Relaxed surfaces of SnNb3Ti4 (Im-3m)

Miller indices refer to the conventional cell with roughly a = 6.6 Å. A slab's termination, or an adsorbate's site, needn't be the most stable one. Unless it was free, the lattice is the bulk crystal's, which may come from another functional.

A (110) slab (18 Nb, 6 Sn and 24 Ti atoms), relaxed in r2SCAN with the first 16 atoms held:
48
Lattice="6.5795 0 0 0 9.3048 0 0 0 26.411" pbc="T T F"
Nb 0 0 12.042
Sn 3.29 0 12.042
Ti 1.645 2.326 12.042
Ti 4.935 2.326 12.042
Sn 0 4.652 12.042
Nb 3.29 4.652 12.042
Ti 1.645 6.979 12.042
Ti 4.935 6.979 12.042
Ti 1.645 0 14.369
Ti 4.935 0 14.369
Nb 0 2.326 14.369
Nb 3.29 2.326 14.369
Ti 1.645 4.652 14.369
Ti 4.935 4.652 14.369
Nb 0 6.979 14.369
Nb 3.29 6.979 14.369
Sn 0 0 7.188
Sn 3.29 4.652 7.188
Nb 3.29 0 7.499
Nb 0 4.652 7.499
Ti 1.645 2.326 7.615
Ti 4.935 2.326 7.615
Ti 1.645 6.979 7.615
Ti 4.935 6.979 7.615
Ti 1.62 0 9.674
Ti 4.959 0 9.674
Nb 3.29 2.296 9.731
Nb 0 2.356 9.731
Ti 1.669 4.652 9.674
Ti 4.91 4.652 9.674
Nb 0 6.949 9.731
Nb 3.29 7.009 9.731
Sn 0 0 16.732
Nb 3.29 0 16.719
Ti 1.645 2.326 16.697
Ti 4.935 2.326 16.697
Nb 0 4.652 16.719
Sn 3.29 4.652 16.732
Ti 1.645 6.979 16.697
Ti 4.935 6.979 16.697
Nb 0 2.322 18.901
Nb 3.29 2.33 18.901
Nb 0 6.983 18.901
Nb 3.29 6.975 18.901
Ti 1.766 0 19.044
Ti 4.813 0 19.044
Ti 1.523 4.652 19.044
Ti 5.056 4.652 19.044

A (100) slab (12 Nb, 4 Sn and 16 Ti atoms, net moment 0.4 μB), relaxed in r2SCAN with the first 16 atoms held:
32
Lattice="6.5795 0 0 0 6.5795 0 0 0 26.2941" pbc="T T F"
Ti 1.645 1.645 10.68
Ti 4.935 1.645 10.68
Ti 1.645 4.935 10.68
Ti 4.935 4.935 10.68
Nb 0 0 12.325
Nb 3.29 0 12.325
Nb 0 3.29 12.325
Sn 3.29 3.29 12.325
Ti 1.645 1.645 13.969
Ti 4.935 1.645 13.969
Ti 1.645 4.935 13.969
Ti 4.935 4.935 13.969
Sn 0 0 15.614
Nb 3.29 0 15.614
Nb 0 3.29 15.614
Nb 3.29 3.29 15.614
Ti 1.743 1.743 7.482
Ti 4.837 1.742 7.483
Ti 1.742 4.837 7.483
Ti 4.836 4.836 7.482
Sn 0 0 8.993
Nb 3.29 0 8.985
Nb 0 3.29 8.985
Nb 3.29 3.29 9.031
Ti 1.668 1.668 17.253
Ti 4.916 1.663 17.253
Ti 1.663 4.916 17.253
Ti 4.911 4.911 17.253
Nb 3.29 0 18.665
Nb 0 3.29 18.665
Nb 0 0 18.754
Sn 3.29 3.29 18.951

A (310) slab (30 Nb, 10 Sn and 40 Ti atoms), relaxed in r2SCAN with the first 32 atoms held:
80
Lattice="6.5795 0 0 0 20.8062 0 0 0 24.1428" pbc="T T F"
Ti 1.645 4.161 10.511
Ti 4.935 4.161 10.511
Nb 0 9.363 10.511
Nb 3.29 9.363 10.511
Ti 1.645 14.564 10.511
Ti 4.935 14.564 10.511
Nb 0 19.766 10.511
Nb 3.29 19.766 10.511
Ti 1.645 1.04 11.551
Ti 4.935 1.04 11.551
Nb 0 6.242 11.551
Sn 3.29 6.242 11.551
Ti 1.645 11.443 11.551
Ti 4.935 11.443 11.551
Sn 0 16.645 11.551
Nb 3.29 16.645 11.551
Nb 0 3.121 12.592
Nb 3.29 3.121 12.592
Ti 1.645 8.322 12.592
Ti 4.935 8.322 12.592
Nb 0 13.524 12.592
Nb 3.29 13.524 12.592
Ti 1.645 18.726 12.592
Ti 4.935 18.726 12.592
Nb 0 0 13.632
Sn 3.29 0 13.632
Ti 1.645 5.202 13.632
Ti 4.935 5.202 13.632
Sn 0 10.403 13.632
Nb 3.29 10.403 13.632
Ti 1.645 15.605 13.632
Ti 4.935 15.605 13.632
Sn 0 8.178 7.35
Sn 3.29 18.581 7.35
Ti 1.734 3.223 7.513
Ti 4.845 3.223 7.513
Ti 1.556 13.626 7.513
Ti 5.024 13.626 7.513
Nb 3.29 7.987 7.624
Nb 0 18.39 7.624
Nb 0 5.202 8.405
Nb 3.29 5.26 8.437
Ti 1.642 10.26 8.45
Ti 4.938 10.26 8.45
Nb 3.29 15.605 8.405
Nb 0 15.663 8.437
Ti 1.648 20.663 8.45
Ti 4.932 20.663 8.45
Sn 0 2.052 9.444
Nb 3.29 2.129 9.445
Nb 0 12.532 9.445
Sn 3.29 12.455 9.444
Ti 1.583 7.273 9.507
Ti 4.996 7.273 9.507
Ti 1.707 17.676 9.507
Ti 4.873 17.676 9.507
Ti 1.65 2.14 14.614
Ti 4.929 2.14 14.614
Ti 1.64 12.543 14.614
Ti 4.94 12.543 14.614
Nb 0 7.296 14.653
Nb 3.29 7.286 14.652
Nb 0 17.689 14.652
Nb 3.29 17.699 14.653
Nb 3.29 4.207 15.735
Ti 1.711 9.383 15.726
Ti 4.869 9.383 15.726
Nb 0 14.61 15.735
Ti 1.579 19.786 15.726
Ti 5.001 19.786 15.726
Sn 0 4.179 15.865
Sn 3.29 14.582 15.865
Nb 3.29 1.067 16.426
Nb 0 1.159 16.44
Nb 0 11.47 16.426
Nb 3.29 11.562 16.44
Ti 1.725 6.387 16.524
Ti 4.854 6.387 16.524
Ti 1.565 16.79 16.524
Ti 5.015 16.79 16.524

A (211) slab (24 Nb, 8 Sn and 32 Ti atoms), relaxed in r2SCAN with the first 32 atoms held:
64
Lattice="9.3048 0 0 0 11.396 0 0 0 24.1812" pbc="T T F"
Sn 0 1.899 10.076
Nb 4.652 1.899 10.076
Ti 0 4.748 10.076
Ti 4.652 4.748 10.076
Sn 0 7.597 10.076
Nb 4.652 7.597 10.076
Ti 0 10.446 10.076
Ti 4.652 10.446 10.076
Nb 2.326 0 11.419
Nb 6.979 0 11.419
Ti 2.326 2.849 11.419
Ti 6.979 2.849 11.419
Nb 2.326 5.698 11.419
Nb 6.979 5.698 11.419
Ti 2.326 8.547 11.419
Ti 6.979 8.547 11.419
Ti 0 0.95 12.762
Ti 4.652 0.95 12.762
Nb 0 3.799 12.762
Sn 4.652 3.799 12.762
Ti 0 6.648 12.762
Ti 4.652 6.648 12.762
Nb 0 9.497 12.762
Sn 4.652 9.497 12.762
Nb 2.326 1.899 14.105
Nb 6.979 1.899 14.105
Ti 2.326 4.748 14.105
Ti 6.979 4.748 14.105
Nb 2.326 7.597 14.105
Nb 6.979 7.597 14.105
Ti 2.326 10.446 14.105
Ti 6.979 10.446 14.105
Ti 0 2.947 7.435
Sn 4.652 5.608 7.364
Ti 0 8.645 7.435
Sn 4.652 11.306 7.364
Ti 4.652 2.761 7.573
Nb 0 5.593 7.573
Ti 4.652 8.459 7.573
Nb 0 11.291 7.573
Ti 2.332 1.026 8.721
Ti 6.973 1.026 8.721
Nb 2.336 3.905 8.671
Nb 6.968 3.905 8.671
Ti 2.332 6.724 8.721
Ti 6.973 6.724 8.721
Nb 2.336 9.603 8.671
Nb 6.968 9.603 8.671
Ti 4.652 2.678 15.439
Ti 0 2.884 15.394
Ti 4.652 8.376 15.439
Ti 0 8.582 15.394
Sn 0 0.001 15.623
Nb 4.652 5.564 15.558
Sn 0 5.699 15.623
Nb 4.652 11.262 15.558
Ti 2.458 1.235 16.645
Ti 6.847 1.235 16.645
Nb 2.617 3.981 16.598
Nb 6.688 3.981 16.598
Ti 2.458 6.933 16.645
Ti 6.847 6.933 16.645
Nb 2.617 9.679 16.598
Nb 6.688 9.679 16.598
